Relaxed crystal structures

Mg(ClO4)2·2H2O (C2/m), relaxed in r2SCAN+D3:
{"group": "C2/m", "cell": {"a": 14.07, "b": 5.214, "c": 5.287, "beta": 107.16}, "sites": [["Mg", "2a", 0, 0, 0], ["H", "8j", 0.1523, 0.1488, 0.8214], ["Cl", "4i", 0.3792, 0, 0.6668], ["O", "4i", 0.1224, 0, 0.8754], ["O", "4i", 0.3206, 0, 0.8467], ["O", "4i", 0.3189, 0, 0.3957], ["O", "8j", 0.0565, 0.2749, 0.289]]}

Mg3Si2O5(OH)4 (P31m), relaxed in r2SCAN+D3:
{"group": "P31m", "cell": {"a": 5.298, "c": 7.207}, "sites": [["Mg", "3c", 0.3316, 0, 0.457], ["Si", "2b", "1/3", "2/3", 0.0729], ["O", "2b", "1/3", "2/3", 0.2938], ["O", "3c", 0.5079, 0, 0.989], ["O", "3c", 0.6656, 0, 0.5914], ["O", "1a", 0, 0, 0.3008], ["H", "3c", 0.6525, 0, 0.7242], ["H", "1a", 0, 0, 0.1679]]}

Mg(OH)Cl (P63mc), relaxed in r2SCAN+D3:
{"group": "P6_3mc", "cell": {"a": 3.359, "c": 10.235}, "sites": [["Mg", "2b", "1/3", "2/3", 0], ["O", "2a", 0, 0, 0.0747], ["H", "2a", 0, 0, 0.1692], ["Cl", "2b", "1/3", "2/3", 0.3397]]}

Mg(OH)Cl (P21/m), relaxed in r2SCAN+D3:
{"group": "P2_1/m", "cell": {"a": 5.807, "b": 3.373, "c": 5.958, "beta": 108.83}, "sites": [["Mg", "2e", 0.2783, 0.25, -0.0132], ["O", "2e", 0.6427, 0.25, 0.1683], ["H", "2e", 0.6986, 0.25, 0.3396], ["Cl", "2e", 0.8332, 0.25, 0.7419]]}

MgSi(OH)6 (R3), relaxed in r2SCAN+D3:
{"group": "R3", "cell": {"a": 5.073, "c": 13.039}, "sites": [["Mg", "3a", 0, 0, 0], ["Si", "3a", 0, 0, 0.5034], ["O", "9b", 0.3119, 0.3673, 0.0922], ["O", "9b", 0.6935, 0.6357, 0.9157], ["H", "9b", 0.3557, 0.2413, 0.1374], ["H", "9b", 0.5392, 0.5388, 0.9689]]}

MgPt(OH)6 (R3), relaxed in r2SCAN+D3:
{"group": "R3", "cell": {"a": 5.293, "c": 13.42}, "sites": [["Mg", "3a", 0, 0, 0], ["Pt", "3a", 0, 0, 0.5043], ["O", "9b", 0.3136, 0.342, 0.0874], ["O", "9b", 0.6836, 0.6573, 0.92], ["H", "9b", 0.3494, 0.227, 0.1362], ["H", "9b", 0.5384, 0.5513, 0.9716]]}

Mg(OH)2 (Pmn21), relaxed in r2SCAN+D3:
{"group": "Pmn2_1", "cell": {"a": 3.109, "b": 5.268, "c": 4.605}, "sites": [["Mg", "2a", 0, 0.2283, 0.98], ["O", "2a", 0, 0.5744, 0.261], ["O", "2a", 0, 0.9037, 0.7426], ["H", "2a", 0, 0.4615, 0.4272], ["H", "2a", 0, 0.7919, 0.9089]]}

Mg(OH)2 (Pna21), relaxed in r2SCAN+D3:
{"group": "Pna2_1", "cell": {"a": 5.245, "b": 6.118, "c": 4.705}, "sites": [["Mg", "4a", 0.2444, 0.8911, 0.99], ["O", "4a", 0.4049, 0.1163, 0.2806], ["O", "4a", 0.5767, 0.3652, 0.7524], ["H", "4a", 0.3192, 0.0356, 0.4295], ["H", "4a", 0.5113, 0.281, 0.9101]]}

CuMg(OH)4 (Pm), relaxed in r2SCAN+D3:
{"group": "Pm", "cell": {"a": 6.172, "b": 2.952, "c": 4.627, "beta": 87.69}, "sites": [["Mg", "1a", 0.235, 0, 0.98], ["Cu", "1b", 0.8682, 0.5, 0.5144], ["O", "1a", 0.7274, 0, 0.3064], ["O", "1a", 0.9446, 0, 0.7831], ["O", "1b", 0.3911, 0.5, 0.7575], ["O", "1b", 0.1703, 0.5, 0.2667], ["H", "1a", 0.5771, 0, 0.3745], ["H", "1a", 0.8423, 0, 0.9523], ["H", "1b", 0.5466, 0.5, 0.7654], ["H", "1b", 0.2643, 0.5, 0.4326]]}

MgZn(OH)4 (Pm), relaxed in r2SCAN+D3:
{"group": "Pm", "cell": {"a": 5.482, "b": 3.05, "c": 4.69, "beta": 95.13}, "sites": [["Mg", "1a", 0.235, 0, 0.98], ["Zn", "1b", 0.8146, 0.5, 0.4303], ["O", "1a", 0.585, 0, 0.2593], ["O", "1a", 0.9015, 0, 0.7356], ["O", "1b", 0.3773, 0.5, 0.7524], ["O", "1b", 0.1176, 0.5, 0.2397], ["H", "1a", 0.4907, 0, 0.4254], ["H", "1a", 0.7887, 0, 0.8823], ["H", "1b", 0.5461, 0.5, 0.828], ["H", "1b", 0.2321, 0.5, 0.4138]]}

Mg(OH)2 (P31m), relaxed in r2SCAN+D3:
{"group": "P31m", "cell": {"a": 5.339, "c": 4.605}, "sites": [["Mg", "1a", 0, 0, 0.99], ["Mg", "2b", "1/3", "2/3", 0.4972], ["O", "3c", 0.3166, 0, 0.2778], ["O", "3c", 0.6608, 0, 0.7531], ["H", "3c", 0.2102, 0, 0.4472], ["H", "3c", 0.5571, 0, 0.9255]]}

MgSiO2(OH)2 (Pm), relaxed in r2SCAN+D3:
{"group": "Pm", "cell": {"a": 4.624, "b": 2.799, "c": 4.919, "beta": 72.79}, "sites": [["Mg", "1a", 0, 0, 0], ["Si", "1b", 0.6551, 0.5, 0.5438], ["O", "1a", 0.5625, 0, 0.3148], ["O", "1a", 0.717, 0, 0.7374], ["O", "1b", 0.2546, 0.5, 0.7188], ["O", "1b", 1.0056, 0.5, 0.2969], ["H", "1a", 0.3609, 0, 1.292], ["H", "1b", 0.161, 0.5, 0.5595]]}

MgSiO2(OH)2 (Pm), relaxed in r2SCAN+D3:
{"group": "Pm", "cell": {"a": 4.734, "b": 2.814, "c": 4.288, "beta": 87.13}, "sites": [["Mg", "1a", 0, 0, 0], ["Si", "1b", 0.4677, 0.5, 0.4987], ["O", "1a", 0.3617, 0, 0.2729], ["O", "1a", 0.6186, 0, 0.7456], ["O", "1b", 0.1679, 0.5, 0.7281], ["O", "1b", 0.8105, 0.5, 0.2978], ["H", "1a", 0.5062, 0, 0.9556], ["H", "1b", 0.9506, 0.5, 0.4723]]}

Mg(OH)2 (Pmn21), relaxed in PBE:
{"group": "Pmn2_1", "cell": {"a": 3.159, "b": 5.398, "c": 4.702}, "sites": [["Mg", "2a", 0, 0.2238, 0.98], ["O", "2a", 0, 0.5805, 0.2672], ["O", "2a", 0, 0.9017, 0.7452], ["H", "2a", 0, 0.4658, 0.4284], ["H", "2a", 0, 0.7876, 0.906]]}
